Relaxed structures: R-3m MgAl2Se4(0001) on Fd-3m Si(111)

1 cell of MgAl2Se4(0001) on 1 of Si(111), with [2-1-10] along [10-1]; the film is strained by −0.9% and −0.9% in the plane and +0.9% along its normal. The learned potential PET-MAD placed the film on the substrate, for up to three pairs of terminations. DFT then relaxed up to 6 Å on each side of the interface, with the rest of the substrate held and the rest of the film rigid, and the same atoms of each slab alone.

The strained slab of R-3m MgAl2Se4(0001) alone (4 Al, 2 Mg and 8 Se atoms), relaxed in r2SCAN+rVV10:
14
Lattice="3.8403 0 0 -1.9202 3.3258 0 0 0 35.84" pbc="T T F"
Se -1.884 3.315 6.638
Al 1.955 1.099 7.712
Se 1.952 1.112 9.993
Mg 0.032 0.004 11.435
Se 0.032 2.222 12.88
Al 0.032 2.222 15.165
Se 0.032 0.004 16.235
Se 0.032 2.222 19.602
Al 0.032 0.004 20.672
Se 0.032 0.004 22.957
Mg 0.032 2.222 24.401
Se 1.953 1.113 25.846
Al 1.967 1.108 28.128
Se 0.047 2.217 29.202
